Relaxed structures: CdPSe3 on Bi2Te2Se

In the stack, the two sheets are strained by up to about 3% to share a cell.

The stack (Bi18Cd8P8Se33Te18), relaxed in r2SCAN+rVV10:
85
Lattice="12.9559 0 0 -6.4779 11.2201 0 0 0 28.3891" pbc="T T F"
Te 0 0 7.014
Te 4.318 0 7.013
Te 8.638 0 7.014
Te -2.159 3.74 7.013
Te 2.159 3.74 7.014
Te 6.478 3.74 7.013
Te -4.319 7.481 7.014
Te 0 7.48 7.014
Te 4.319 7.481 7.013
Bi 0 2.493 8.764
Bi 4.319 2.494 8.764
Bi 8.636 2.493 8.765
Bi -2.159 6.234 8.764
Bi 2.158 6.233 8.765
Bi 6.478 6.233 8.764
Bi -4.32 9.973 8.765
Bi 0.001 9.973 8.764
Bi 4.319 9.974 8.764
Se 2.156 1.249 10.625
Se 6.481 1.249 10.621
Se 10.797 1.242 10.624
Se 0.004 4.989 10.623
Se 4.318 4.983 10.622
Se 8.634 4.988 10.622
Se -2.16 8.723 10.624
Se 2.156 8.728 10.623
Se 6.482 8.729 10.623
Bi -0.001 0.001 12.478
Bi 4.318 0 12.482
Bi -2.158 3.74 12.482
Bi 2.159 3.738 12.48
Bi 6.477 3.741 12.48
Bi -4.318 7.48 12.48
Bi 0 7.481 12.483
Bi 4.319 7.481 12.483
Bi 2.16 11.218 12.48
Te -0.008 2.496 14.236
Te 4.317 2.485 14.238
Te 8.648 2.498 14.228
Te -2.16 6.226 14.24
Te 2.169 6.24 14.231
Te 6.469 6.237 14.238
Te -4.309 9.98 14.227
Te -0.006 9.976 14.24
Te 4.317 9.964 14.234
Se 4.556 0.128 17.82
Se 11.039 0.136 17.837
Se 1.396 2.12 17.836
Se 7.854 2.114 17.846
Se -1.779 3.872 17.823
Se 4.701 3.882 17.832
Se 1.316 5.735 17.835
Se 7.811 5.732 17.833
Se -1.853 7.736 17.824
Se 4.626 7.731 17.82
Se 1.466 9.482 17.822
Se -5.026 9.476 17.851
P 0.307 3.907 18.483
P 6.787 3.912 18.486
P -2.93 9.522 18.483
P 3.551 9.521 18.481
Cd 0.31 0.172 19.56
Cd 6.787 0.17 19.558
Cd -2.928 5.78 19.557
Cd 3.551 5.782 19.558
Cd 3.549 2.039 19.674
Cd 10.029 2.04 19.675
Cd 6.788 7.65 19.675
Cd 0.31 7.65 19.674
P 0.308 3.908 20.749
P -2.93 9.521 20.749
P 3.55 9.521 20.748
P 6.787 3.911 20.751
Se 2.473 0.09 21.4
Se 8.95 0.088 21.398
Se -0.702 2.082 21.4
Se 5.775 2.084 21.398
Se 2.397 3.948 21.397
Se 8.876 3.946 21.398
Se -0.767 5.698 21.397
Se 5.713 5.701 21.399
Se -3.938 7.693 21.399
Se 2.538 7.693 21.396
Se -0.841 9.558 21.395
Se 5.637 9.557 21.399
